Relaxed structures from a DFT study of O at the Σ7 (321)[-111] symmetric tilt grain boundary in fcc Cu

They can include metastable forms and reference structures, such as a clean host or a free molecule. Learned potentials proposed many of the starting structures, and made any amorphous part.

A periodic cell (Cu200O), relaxed in r2SCAN with the first 32 atoms held:
201
Lattice="8.2576 -3.8621 0 8.2576 7.7243 0 0 0 24.3917" pbc="T T T"
Cu 5.228 -0.902 0.662
Cu 3.164 2.96 0.662
Cu 9.357 2.96 0.662
Cu 7.293 6.822 0.662
Cu 3.298 0.558 1.048
Cu 9.491 0.558 1.048
Cu 7.427 4.42 1.048
Cu 13.62 4.42 1.048
Cu 9.492 -2.159 1.667
Cu 7.427 1.703 1.667
Cu 13.621 1.704 1.667
Cu 11.556 5.566 1.667
Cu 7.43 -0.774 1.836
Cu 5.365 3.088 1.836
Cu 11.559 3.088 1.836
Cu 9.494 6.95 1.836
Cu 4.968 -0.919 22.712
Cu 11.162 -0.919 22.712
Cu 9.097 2.943 22.712
Cu 15.29 2.943 22.712
Cu 6.919 -2.384 23.582
Cu 4.854 1.478 23.582
Cu 11.048 1.478 23.582
Cu 8.983 5.34 23.582
Cu 0.879 0.191 23.867
Cu 7.073 0.191 23.867
Cu 5.008 4.053 23.867
Cu 11.202 4.053 23.867
Cu 2.865 -1.233 23.986
Cu 9.059 -1.233 23.986
Cu 6.994 2.629 23.986
Cu 13.188 2.629 23.986
Cu 7.43 -3.179 2.496
Cu 5.366 0.684 2.493
Cu 11.56 0.685 2.493
Cu 9.496 4.547 2.492
Cu 5.386 -1.779 3.001
Cu 3.32 2.084 3.002
Cu 9.514 2.083 3.001
Cu 7.449 5.946 3.002
Cu 3.286 -0.411 3.408
Cu 9.478 -0.411 3.409
Cu 7.415 3.453 3.408
Cu 13.608 3.451 3.413
Cu 1.235 0.92 3.942
Cu 7.428 0.921 3.943
Cu 5.365 4.785 3.945
Cu 11.558 4.783 3.942
Cu 7.438 -1.529 4.372
Cu 5.372 2.335 4.369
Cu 11.567 2.334 4.372
Cu 9.503 6.197 4.37
Cu 5.356 -0.138 4.878
Cu 11.548 -0.139 4.878
Cu 9.486 3.725 4.875
Cu 15.679 3.722 4.884
Cu 3.299 1.235 5.357
Cu 9.492 1.234 5.356
Cu 7.428 5.098 5.358
Cu 13.622 5.098 5.359
Cu 9.489 -1.251 5.802
Cu 3.294 -1.249 5.8
Cu 7.421 2.612 5.801
Cu 13.616 2.612 5.81
Cu 1.234 0.12 6.307
Cu 7.426 0.114 6.304
Cu 5.358 3.977 6.304
Cu 11.556 3.979 6.305
Cu 7.422 -2.351 6.792
Cu 5.354 1.509 6.785
Cu 11.548 1.51 6.788
Cu 9.483 5.378 6.784
Cu 5.36 -0.954 7.249
Cu 9.486 2.907 7.239
Cu 3.295 2.904 7.251
Cu 7.425 6.77 7.259
Cu 3.298 0.404 7.738
Cu 9.486 0.398 7.733
Cu 7.421 4.263 7.734
Cu 13.623 4.266 7.74
Cu 9.482 -2.08 8.178
Cu 7.411 1.773 8.168
Cu 13.615 1.772 8.175
Cu 11.549 5.644 8.165
Cu 7.425 -0.712 8.701
Cu 5.359 3.14 8.694
Cu 11.559 3.148 8.698
Cu 9.493 7.018 8.699
Cu 7.404 -3.142 9.238
Cu 5.33 0.713 9.233
Cu 11.523 0.699 9.221
Cu 9.47 4.581 9.2
Cu 5.373 -1.748 9.583
Cu 3.302 2.105 9.59
Cu 9.486 2.102 9.561
Cu 7.444 5.972 9.588
Cu 3.282 -0.476 10.109
Cu 9.474 -0.477 10.121
Cu 7.403 3.388 10.104
Cu 13.631 3.384 10.108
Cu 1.209 0.944 10.509
Cu 7.394 0.941 10.504
Cu 5.344 4.777 10.499
Cu 11.549 4.822 10.494
Cu 11.708 2.331 11.208
Cu 7.529 -1.447 11.403
Cu 5.453 2.393 11.381
Cu 9.584 6.287 11.389
Cu 9.374 3.769 11.556
Cu 5.294 -0.175 11.66
Cu 11.483 -0.201 11.684
Cu 15.626 3.702 11.668
Cu 3.309 1.236 11.779
Cu 9.464 1.243 11.763
Cu 7.406 5.128 11.787
Cu 13.64 5.118 11.773
O 10.583 2.792 12.824
Cu 0.968 0.899 12.858
Cu 7.142 0.876 12.854
Cu 5.091 4.745 12.859
Cu 11.294 4.822 12.87
Cu 7.038 3.293 13.233
Cu 13.289 3.318 13.239
Cu 9.116 -0.556 13.256
Cu 2.915 -0.544 13.257
Cu 4.977 -1.71 13.865
Cu 2.91 2.122 13.874
Cu 9.038 2.074 13.946
Cu 7.035 6.016 13.88
Cu 7.044 -3.089 14.047
Cu 11.186 0.681 14.14
Cu 4.971 0.758 14.053
Cu 9.053 4.653 14.092
Cu 7.038 -0.692 14.707
Cu 4.976 3.165 14.706
Cu 9.104 7.043 14.706
Cu 11.182 3.183 14.776
Cu 9.08 -2.093 15.215
Cu 7.005 1.769 15.219
Cu 13.22 1.772 15.212
Cu 11.143 5.646 15.221
Cu 2.922 0.404 15.636
Cu 7.05 4.259 15.626
Cu 13.251 4.273 15.62
Cu 9.104 0.379 15.669
Cu 4.975 -0.925 16.154
Cu 11.162 -0.941 16.169
Cu 9.095 2.934 16.184
Cu 15.297 2.94 16.16
Cu 7.028 -2.336 16.59
Cu 4.962 1.524 16.59
Cu 11.155 1.518 16.608
Cu 9.093 5.388 16.592
Cu 0.849 0.135 17.1
Cu 7.036 0.133 17.108
Cu 4.979 3.996 17.097
Cu 11.174 4.001 17.104
Cu 2.909 -1.234 17.581
Cu 9.095 -1.245 17.59
Cu 7.028 2.623 17.586
Cu 13.228 2.627 17.575
Cu 2.908 1.246 18.027
Cu 9.097 1.247 18.04
Cu 7.037 5.111 18.018
Cu 13.233 5.114 18.02
Cu 4.965 -0.116 18.524
Cu 11.161 -0.118 18.527
Cu 9.095 3.749 18.531
Cu 15.289 3.747 18.523
Cu 7.037 -1.511 19.012
Cu 4.97 2.353 19.012
Cu 11.167 2.355 19.014
Cu 9.104 6.215 19.006
Cu 9.097 -2.908 19.474
Cu 7.028 0.957 19.476
Cu 13.225 0.96 19.467
Cu 11.164 4.821 19.47
Cu 2.899 -0.395 19.963
Cu 9.093 -0.396 19.966
Cu 7.027 3.469 19.961
Cu 13.223 3.469 19.957
Cu 4.972 -1.768 20.389
Cu 2.905 2.093 20.393
Cu 9.099 2.095 20.395
Cu 7.038 5.955 20.387
Cu 7.024 -3.139 20.918
Cu 4.959 0.725 20.92
Cu 11.154 0.724 20.919
Cu 9.09 4.587 20.919
Cu 7.05 -0.704 21.454
Cu 4.986 3.16 21.452
Cu 11.18 3.159 21.454
Cu 9.115 7.019 21.454
Cu 9.077 -2.098 21.801
Cu 7.014 1.766 21.8
Cu 13.21 1.767 21.797
Cu 11.144 5.627 21.799
Cu 2.901 0.501 22.335
Cu 9.094 0.5 22.335
Cu 7.031 4.363 22.333
Cu 13.223 4.362 22.332

A periodic cell (Cu200O), relaxed in r2SCAN with the first 32 atoms held:
201
Lattice="8.2576 -3.8621 0 8.2576 7.7243 0 0 0 24.3917" pbc="T T T"
Cu 5.228 -0.902 0.662
Cu 3.164 2.96 0.662
Cu 9.357 2.96 0.662
Cu 7.293 6.822 0.662
Cu 3.298 0.558 1.048
Cu 9.491 0.558 1.048
Cu 7.427 4.42 1.048
Cu 13.62 4.42 1.048
Cu 9.492 -2.159 1.667
Cu 7.427 1.703 1.667
Cu 13.621 1.704 1.667
Cu 11.556 5.566 1.667
Cu 7.43 -0.774 1.836
Cu 5.365 3.088 1.836
Cu 11.559 3.088 1.836
Cu 9.494 6.95 1.836
Cu 4.968 -0.919 22.712
Cu 11.162 -0.919 22.712
Cu 9.097 2.943 22.712
Cu 15.29 2.943 22.712
Cu 6.919 -2.384 23.582
Cu 4.854 1.478 23.582
Cu 11.048 1.478 23.582
Cu 8.983 5.34 23.582
Cu 0.879 0.191 23.867
Cu 7.073 0.191 23.867
Cu 5.008 4.053 23.867
Cu 11.202 4.053 23.867
Cu 2.865 -1.233 23.986
Cu 9.059 -1.233 23.986
Cu 6.994 2.629 23.986
Cu 13.188 2.629 23.986
Cu 7.431 -3.178 2.494
Cu 5.367 0.685 2.493
Cu 11.559 0.683 2.496
Cu 9.495 4.546 2.493
Cu 5.385 -1.779 3.001
Cu 3.32 2.084 3.002
Cu 9.515 2.083 3.001
Cu 7.448 5.946 3.002
Cu 3.286 -0.409 3.408
Cu 9.479 -0.411 3.413
Cu 7.415 3.452 3.408
Cu 13.607 3.452 3.409
Cu 1.236 0.923 3.945
Cu 7.429 0.922 3.942
Cu 5.364 4.783 3.942
Cu 11.557 4.783 3.943
Cu 7.437 -1.527 4.372
Cu 5.373 2.336 4.369
Cu 11.566 2.334 4.372
Cu 9.501 6.198 4.368
Cu 5.356 -0.137 4.875
Cu 11.55 -0.14 4.884
Cu 9.485 3.724 4.878
Cu 15.677 3.724 4.878
Cu 3.299 1.236 5.358
Cu 9.493 1.237 5.359
Cu 7.427 5.098 5.357
Cu 13.62 5.097 5.356
Cu 3.292 -1.249 5.8
Cu 9.487 -1.25 5.81
Cu 7.423 2.614 5.8
Cu 13.617 2.612 5.802
Cu 1.229 0.116 6.303
Cu 7.427 0.118 6.305
Cu 5.362 3.983 6.307
Cu 11.555 3.977 6.303
Cu 7.419 -2.352 6.788
Cu 5.354 1.517 6.783
Cu 11.551 1.512 6.792
Cu 9.483 5.372 6.785
Cu 5.356 -0.955 7.238
Cu 9.489 2.909 7.249
Cu 3.296 2.908 7.259
Cu 7.423 6.767 7.251
Cu 3.292 0.402 7.733
Cu 9.494 0.404 7.74
Cu 7.426 4.267 7.737
Cu 13.615 4.26 7.733
Cu 9.486 -2.09 8.175
Cu 7.421 1.783 8.165
Cu 13.611 1.783 8.179
Cu 11.54 5.636 8.168
Cu 7.43 -0.713 8.697
Cu 5.364 3.157 8.699
Cu 11.554 3.151 8.701
Cu 9.487 7.004 8.694
Cu 7.394 -3.162 9.222
Cu 5.341 0.72 9.198
Cu 11.532 0.721 9.239
Cu 9.459 4.576 9.233
Cu 5.357 -1.759 9.56
Cu 3.315 2.11 9.589
Cu 9.502 2.115 9.583
Cu 7.431 5.968 9.59
Cu 3.273 -0.472 10.103
Cu 9.501 -0.478 10.107
Cu 7.411 3.387 10.108
Cu 13.603 3.386 10.121
Cu 1.214 0.915 10.499
Cu 7.42 0.961 10.492
Cu 5.338 4.807 10.509
Cu 11.523 4.804 10.504
Cu 7.58 -1.529 11.211
Cu 5.455 2.425 11.386
Cu 11.657 2.415 11.402
Cu 9.582 6.256 11.38
Cu 5.247 -0.091 11.55
Cu 11.497 -0.16 11.668
Cu 9.423 3.687 11.659
Cu 15.612 3.661 11.684
Cu 3.277 1.266 11.788
Cu 9.511 1.256 11.773
Cu 7.438 5.097 11.78
Cu 13.594 5.107 11.763
O 6.448 -1.068 12.825
Cu 0.963 0.883 12.861
Cu 7.165 0.959 12.869
Cu 11.271 4.738 12.855
Cu 5.096 4.761 12.858
Cu 2.908 -0.569 13.235
Cu 9.158 -0.543 13.24
Cu 7.043 3.318 13.257
Cu 13.245 3.307 13.256
Cu 4.909 -1.791 13.948
Cu 2.905 2.154 13.881
Cu 9.105 2.152 13.866
Cu 7.038 5.984 13.875
Cu 11.173 0.773 14.048
Cu 7.058 -3.181 14.142
Cu 4.923 0.791 14.091
Cu 9.098 4.62 14.053
Cu 4.974 3.181 14.707
Cu 11.167 3.17 14.708
Cu 9.104 7.027 14.707
Cu 7.053 -0.68 14.775
Cu 9.091 -2.09 15.213
Cu 7.014 1.783 15.22
Cu 13.209 1.769 15.215
Cu 11.133 5.63 15.22
Cu 2.921 0.397 15.627
Cu 9.122 0.41 15.62
Cu 7.051 4.266 15.636
Cu 13.233 4.24 15.67
Cu 4.966 -0.928 16.185
Cu 11.168 -0.922 16.161
Cu 9.104 2.937 16.154
Cu 15.291 2.92 16.17
Cu 7.026 -2.344 16.608
Cu 4.964 1.526 16.592
Cu 11.157 1.526 16.59
Cu 9.09 5.385 16.591
Cu 0.85 0.133 17.098
Cu 7.045 0.139 17.104
Cu 4.978 3.997 17.1
Cu 11.165 3.995 17.108
Cu 2.899 -1.24 17.586
Cu 9.099 -1.235 17.576
Cu 7.037 2.628 17.581
Cu 13.224 2.616 17.59
Cu 2.908 1.248 18.018
Cu 9.104 1.251 18.02
Cu 7.037 5.108 18.027
Cu 13.225 5.109 18.04
Cu 4.966 -0.113 18.531
Cu 11.16 -0.115 18.523
Cu 9.094 3.746 18.524
Cu 15.29 3.744 18.527
Cu 7.038 -1.507 19.014
Cu 4.975 2.353 19.006
Cu 11.166 2.351 19.012
Cu 9.099 6.214 19.012
Cu 9.096 -2.902 19.467
Cu 7.035 0.959 19.47
Cu 13.225 0.954 19.474
Cu 11.157 4.819 19.476
Cu 2.899 -0.393 19.961
Cu 9.095 -0.394 19.957
Cu 7.028 3.466 19.963
Cu 13.222 3.466 19.966
Cu 4.971 -1.768 20.395
Cu 2.909 2.093 20.387
Cu 9.1 2.094 20.39
Cu 7.033 5.955 20.393
Cu 7.025 -3.138 20.919
Cu 4.961 0.725 20.919
Cu 11.153 0.723 20.918
Cu 9.088 4.587 20.92
Cu 7.052 -0.703 21.454
Cu 4.987 3.157 21.454
Cu 11.179 3.158 21.454
Cu 9.114 7.022 21.453
Cu 9.082 -2.095 21.797
Cu 7.016 1.765 21.799
Cu 13.206 1.764 21.801
Cu 11.143 5.628 21.8
Cu 2.902 0.501 22.334
Cu 9.095 0.499 22.332
Cu 7.03 4.362 22.334
Cu 13.223 4.362 22.335

A slab (Cu200O), relaxed in r2SCAN with the first 32 atoms held:
201
Lattice="8.2576 -3.8621 0 8.2576 7.7243 0 0 0 36.37" pbc="T T F"
Cu 4.974 -0.899 16.291
Cu 11.168 -0.899 16.291
Cu 9.103 2.963 16.291
Cu 15.297 2.963 16.291
Cu 6.921 -2.365 17.173
Cu 4.856 1.497 17.173
Cu 11.05 1.497 17.173
Cu 8.985 5.359 17.173
Cu 0.884 0.216 17.443
Cu 7.078 0.216 17.443
Cu 5.014 4.078 17.443
Cu 11.207 4.078 17.443
Cu 2.869 -1.207 17.562
Cu 9.063 -1.207 17.562
Cu 6.998 2.655 17.562
Cu 13.192 2.655 17.562
Cu 5.237 -0.889 18.631
Cu 11.431 -0.889 18.631
Cu 9.366 2.973 18.631
Cu 15.559 2.973 18.631
Cu 3.312 0.571 19.028
Cu 9.506 0.571 19.028
Cu 7.441 4.433 19.028
Cu 13.635 4.433 19.028
Cu 9.502 -2.153 19.629
Cu 7.438 1.709 19.629
Cu 13.631 1.709 19.629
Cu 11.566 5.571 19.629
Cu 7.442 -0.772 19.793
Cu 5.377 3.09 19.793
Cu 11.571 3.09 19.793
Cu 9.506 6.952 19.793
Cu 9.113 -2.844 6.507
Cu 7.049 1.018 6.508
Cu 13.242 1.019 6.508
Cu 11.178 4.881 6.506
Cu 2.887 -0.377 6.898
Cu 9.08 -0.377 6.9
Cu 7.016 3.485 6.901
Cu 13.209 3.486 6.9
Cu 4.952 -1.748 7.308
Cu 2.887 2.114 7.309
Cu 9.081 2.114 7.309
Cu 7.017 5.976 7.309
Cu 7.005 -3.141 7.753
Cu 4.94 0.721 7.753
Cu 11.133 0.72 7.753
Cu 9.069 4.583 7.753
Cu 6.991 -0.693 8.221
Cu 4.927 3.169 8.221
Cu 11.12 3.17 8.22
Cu 9.056 7.031 8.22
Cu 9.062 -2.034 8.762
Cu 6.997 1.828 8.762
Cu 13.191 1.829 8.762
Cu 11.126 5.691 8.761
Cu 2.887 0.457 9.224
Cu 9.08 0.457 9.225
Cu 7.016 4.32 9.225
Cu 13.209 4.32 9.225
Cu 4.957 -0.922 9.695
Cu 11.15 -0.922 9.694
Cu 9.086 2.941 9.694
Cu 15.279 2.941 9.694
Cu 7.018 -2.305 10.171
Cu 4.953 1.557 10.171
Cu 11.146 1.557 10.17
Cu 9.082 5.419 10.171
Cu 0.829 0.164 10.642
Cu 7.022 0.164 10.642
Cu 4.957 4.026 10.642
Cu 11.151 4.026 10.641
Cu 2.896 -1.211 11.129
Cu 9.09 -1.211 11.13
Cu 7.025 2.651 11.13
Cu 13.219 2.651 11.129
Cu 2.896 1.276 11.597
Cu 9.09 1.276 11.597
Cu 7.025 5.138 11.597
Cu 13.219 5.138 11.597
Cu 4.96 -0.096 12.08
Cu 11.153 -0.096 12.079
Cu 9.089 3.766 12.079
Cu 15.282 3.766 12.08
Cu 7.032 -1.48 12.573
Cu 4.967 2.383 12.572
Cu 11.161 2.382 12.572
Cu 9.097 6.245 12.572
Cu 9.091 -2.878 13.033
Cu 7.026 0.984 13.033
Cu 13.22 0.984 13.033
Cu 11.156 4.846 13.033
Cu 2.897 -0.374 13.523
Cu 9.09 -0.374 13.523
Cu 7.025 3.489 13.523
Cu 13.219 3.488 13.523
Cu 4.971 -1.744 13.963
Cu 2.906 2.118 13.963
Cu 9.099 2.118 13.962
Cu 7.035 5.98 13.963
Cu 7.027 -3.119 14.481
Cu 4.962 0.743 14.48
Cu 11.155 0.743 14.48
Cu 9.091 4.605 14.48
Cu 7.052 -0.684 15.02
Cu 4.988 3.178 15.02
Cu 11.181 3.178 15.02
Cu 9.117 7.04 15.02
Cu 9.082 -2.077 15.37
Cu 7.018 1.785 15.37
Cu 13.21 1.785 15.371
Cu 11.146 5.647 15.37
Cu 2.907 0.518 15.897
Cu 9.101 0.518 15.898
Cu 7.036 4.381 15.898
Cu 13.229 4.381 15.897
Cu 7.445 -3.176 20.48
Cu 5.381 0.686 20.478
Cu 11.572 0.687 20.478
Cu 9.509 4.548 20.477
Cu 5.399 -1.774 20.981
Cu 3.334 2.088 20.978
Cu 9.525 2.089 20.98
Cu 7.463 5.952 20.982
Cu 3.3 -0.412 21.386
Cu 9.489 -0.414 21.388
Cu 13.62 3.45 21.391
Cu 7.424 3.452 21.385
Cu 1.25 0.924 21.916
Cu 7.441 0.922 21.921
Cu 5.378 4.788 21.915
Cu 11.573 4.786 21.915
Cu 5.387 2.339 22.347
Cu 11.58 2.338 22.348
Cu 9.518 6.202 22.344
Cu 7.452 -1.525 22.356
Cu 5.37 -0.143 22.87
Cu 11.559 -0.145 22.865
Cu 9.496 3.721 22.867
Cu 15.692 3.723 22.873
Cu 3.313 1.229 23.334
Cu 9.504 1.226 23.331
Cu 7.441 5.097 23.338
Cu 13.638 5.095 23.339
Cu 3.31 -1.252 23.789
Cu 9.499 -1.256 23.794
Cu 7.435 2.611 23.788
Cu 13.631 2.611 23.797
Cu 1.245 0.12 24.288
Cu 7.437 0.113 24.305
Cu 5.371 3.983 24.285
Cu 11.568 3.984 24.286
Cu 7.439 -2.353 24.785
Cu 5.373 1.509 24.759
Cu 11.569 1.506 24.758
Cu 9.499 5.375 24.758
Cu 3.303 2.878 25.247
Cu 9.499 2.878 25.235
Cu 5.376 -0.979 25.255
Cu 7.437 6.752 25.261
Cu 3.306 0.389 25.724
Cu 9.497 0.388 25.718
Cu 7.428 4.264 25.718
Cu 13.631 4.261 25.726
Cu 9.489 -2.085 26.193
Cu 7.431 1.782 26.176
Cu 13.629 1.785 26.193
Cu 11.557 5.646 26.183
Cu 7.432 -0.712 26.734
Cu 5.369 3.169 26.668
Cu 11.564 3.161 26.663
Cu 9.498 7.023 26.679
Cu 5.367 0.692 27.134
Cu 11.56 0.685 27.136
Cu 9.482 4.536 27.119
Cu 7.422 -3.175 27.192
Cu 5.341 -1.807 27.623
Cu 9.481 2.049 27.596
Cu 3.283 2.052 27.606
Cu 7.41 5.936 27.636
Cu 9.473 -0.471 28.137
Cu 7.405 3.391 28.118
Cu 13.59 3.413 28.132
Cu 3.273 -0.479 28.159
Cu 1.237 0.925 28.584
Cu 7.422 0.96 28.599
Cu 5.357 4.82 28.603
Cu 11.512 4.803 28.584
Cu 9.48 6.172 29.047
Cu 11.559 2.343 29.054
Cu 5.372 2.363 29.059
Cu 7.473 -1.459 29.203
Cu 5.338 -0.101 29.441
Cu 11.563 -0.14 29.459
Cu 9.488 3.684 29.456
Cu 15.701 3.638 29.587
Cu 9.527 1.228 29.858
Cu 3.323 1.267 29.861
Cu 7.465 5.037 29.865
Cu 13.477 5.121 29.911
O 6.935 -2.617 30.604

A slab (Cu200O), relaxed in r2SCAN with the first 32 atoms held:
201
Lattice="8.2576 -3.8621 0 8.2576 7.7243 0 0 0 36.37" pbc="T T F"
Cu 4.974 -0.899 16.291
Cu 11.168 -0.899 16.291
Cu 9.103 2.963 16.291
Cu 15.297 2.963 16.291
Cu 6.921 -2.365 17.173
Cu 4.856 1.497 17.173
Cu 11.05 1.497 17.173
Cu 8.985 5.359 17.173
Cu 0.884 0.216 17.443
Cu 7.078 0.216 17.443
Cu 5.014 4.078 17.443
Cu 11.207 4.078 17.443
Cu 2.869 -1.207 17.562
Cu 9.063 -1.207 17.562
Cu 6.998 2.655 17.562
Cu 13.192 2.655 17.562
Cu 5.237 -0.889 18.631
Cu 11.431 -0.889 18.631
Cu 9.366 2.973 18.631
Cu 15.559 2.973 18.631
Cu 3.312 0.571 19.028
Cu 9.506 0.571 19.028
Cu 7.441 4.433 19.028
Cu 13.635 4.433 19.028
Cu 9.502 -2.153 19.629
Cu 7.438 1.709 19.629
Cu 13.631 1.709 19.629
Cu 11.566 5.571 19.629
Cu 7.442 -0.772 19.793
Cu 5.377 3.09 19.793
Cu 11.571 3.09 19.793
Cu 9.506 6.952 19.793
Cu 9.114 -2.844 6.509
Cu 7.05 1.019 6.508
Cu 13.244 1.018 6.507
Cu 11.178 4.88 6.508
Cu 2.888 -0.377 6.902
Cu 9.082 -0.376 6.901
Cu 7.017 3.486 6.899
Cu 13.21 3.485 6.9
Cu 4.953 -1.749 7.31
Cu 2.889 2.114 7.31
Cu 9.082 2.115 7.309
Cu 7.017 5.976 7.309
Cu 7.005 -3.142 7.754
Cu 4.941 0.721 7.754
Cu 11.135 0.721 7.754
Cu 9.07 4.583 7.754
Cu 6.993 -0.693 8.221
Cu 4.928 3.17 8.221
Cu 11.121 3.169 8.222
Cu 9.056 7.031 8.222
Cu 9.063 -2.034 8.763
Cu 6.999 1.829 8.762
Cu 13.192 1.828 8.762
Cu 11.127 5.69 8.763
Cu 2.888 0.457 9.226
Cu 9.081 0.458 9.225
Cu 7.017 4.32 9.225
Cu 13.21 4.319 9.225
Cu 4.958 -0.922 9.695
Cu 11.151 -0.921 9.695
Cu 9.086 2.941 9.695
Cu 15.28 2.941 9.695
Cu 7.018 -2.305 10.172
Cu 4.954 1.557 10.171
Cu 11.148 1.557 10.172
Cu 9.083 5.419 10.172
Cu 0.829 0.164 10.643
Cu 7.023 0.164 10.642
Cu 4.958 4.026 10.642
Cu 11.152 4.026 10.643
Cu 2.897 -1.211 11.13
Cu 9.091 -1.211 11.13
Cu 7.026 2.651 11.129
Cu 13.219 2.651 11.129
Cu 2.897 1.276 11.597
Cu 9.091 1.276 11.597
Cu 7.026 5.138 11.597
Cu 13.22 5.138 11.597
Cu 4.96 -0.095 12.08
Cu 11.154 -0.096 12.08
Cu 9.089 3.766 12.08
Cu 15.283 3.767 12.08
Cu 7.032 -1.48 12.573
Cu 4.968 2.382 12.573
Cu 11.161 2.383 12.573
Cu 9.097 6.245 12.573
Cu 9.091 -2.878 13.034
Cu 7.027 0.984 13.033
Cu 13.22 0.984 13.033
Cu 11.156 4.846 13.033
Cu 2.897 -0.374 13.523
Cu 9.09 -0.374 13.524
Cu 7.026 3.488 13.522
Cu 13.219 3.488 13.523
Cu 4.971 -1.744 13.962
Cu 2.907 2.118 13.963
Cu 9.1 2.118 13.963
Cu 7.036 5.98 13.963
Cu 7.027 -3.119 14.481
Cu 4.962 0.743 14.481
Cu 11.156 0.743 14.48
Cu 9.091 4.605 14.481
Cu 7.052 -0.684 15.02
Cu 4.988 3.179 15.02
Cu 11.181 3.178 15.021
Cu 9.117 7.04 15.02
Cu 9.082 -2.077 15.371
Cu 7.017 1.786 15.37
Cu 13.21 1.785 15.37
Cu 11.146 5.647 15.37
Cu 2.908 0.519 15.898
Cu 9.101 0.519 15.898
Cu 7.036 4.38 15.897
Cu 13.229 4.38 15.897
Cu 7.444 -3.176 20.478
Cu 5.38 0.687 20.479
Cu 11.574 0.686 20.479
Cu 9.51 4.546 20.478
Cu 5.396 -1.774 20.979
Cu 3.333 2.089 20.98
Cu 9.527 2.088 20.982
Cu 7.463 5.95 20.978
Cu 3.297 -0.412 21.387
Cu 9.492 -0.412 21.39
Cu 7.429 3.449 21.389
Cu 13.62 3.449 21.387
Cu 1.248 0.923 21.913
Cu 7.444 0.926 21.917
Cu 5.38 4.785 21.916
Cu 11.571 4.783 21.919
Cu 7.45 -1.523 22.345
Cu 5.389 2.339 22.347
Cu 9.516 6.197 22.345
Cu 11.582 2.337 22.35
Cu 5.366 -0.144 22.867
Cu 11.564 -0.14 22.87
Cu 9.501 3.718 22.874
Cu 15.689 3.715 22.866
Cu 3.31 1.232 23.336
Cu 9.509 1.234 23.34
Cu 7.446 5.092 23.334
Cu 13.632 5.09 23.332
Cu 3.304 -1.258 23.79
Cu 9.502 -1.251 23.79
Cu 7.44 2.61 23.797
Cu 13.628 2.607 23.791
Cu 1.242 0.114 24.278
Cu 7.438 0.121 24.288
Cu 5.375 3.983 24.289
Cu 11.568 3.974 24.301
Cu 7.436 -2.358 24.752
Cu 5.374 1.512 24.758
Cu 11.568 1.512 24.775
Cu 9.501 5.367 24.773
Cu 5.367 -0.986 25.24
Cu 3.309 2.89 25.249
Cu 7.434 6.743 25.249
Cu 9.507 2.887 25.266
Cu 3.306 0.389 25.71
Cu 9.501 0.396 25.724
Cu 13.626 4.25 25.721
Cu 7.437 4.254 25.723
Cu 9.494 -2.086 26.171
Cu 7.433 1.784 26.194
Cu 13.623 1.78 26.188
Cu 11.555 5.632 26.188
Cu 7.429 -0.708 26.657
Cu 5.372 3.166 26.673
Cu 11.564 3.152 26.727
Cu 9.502 7.031 26.665
Cu 7.436 -3.171 27.139
Cu 5.362 0.677 27.125
Cu 11.55 0.704 27.168
Cu 9.487 4.539 27.184
Cu 5.356 -1.817 27.606
Cu 3.281 2.043 27.59
Cu 9.471 2.05 27.629
Cu 7.414 5.921 27.6
Cu 3.279 -0.467 28.123
Cu 9.459 -0.479 28.113
Cu 7.413 3.409 28.149
Cu 13.604 3.383 28.147
Cu 7.406 0.93 28.581
Cu 1.233 0.952 28.603
Cu 5.343 4.798 28.596
Cu 11.558 4.836 28.593
Cu 5.369 2.324 29.041
Cu 9.483 6.225 29.049
Cu 7.45 -1.502 29.076
Cu 11.629 2.353 29.223
Cu 11.558 -0.216 29.442
Cu 5.363 -0.163 29.459
Cu 15.691 3.741 29.462
Cu 9.473 3.788 29.585
Cu 9.458 1.103 29.904
Cu 3.34 1.209 29.855
Cu 13.668 5.107 29.861
Cu 7.424 5.156 29.85
O 10.358 2.535 30.639
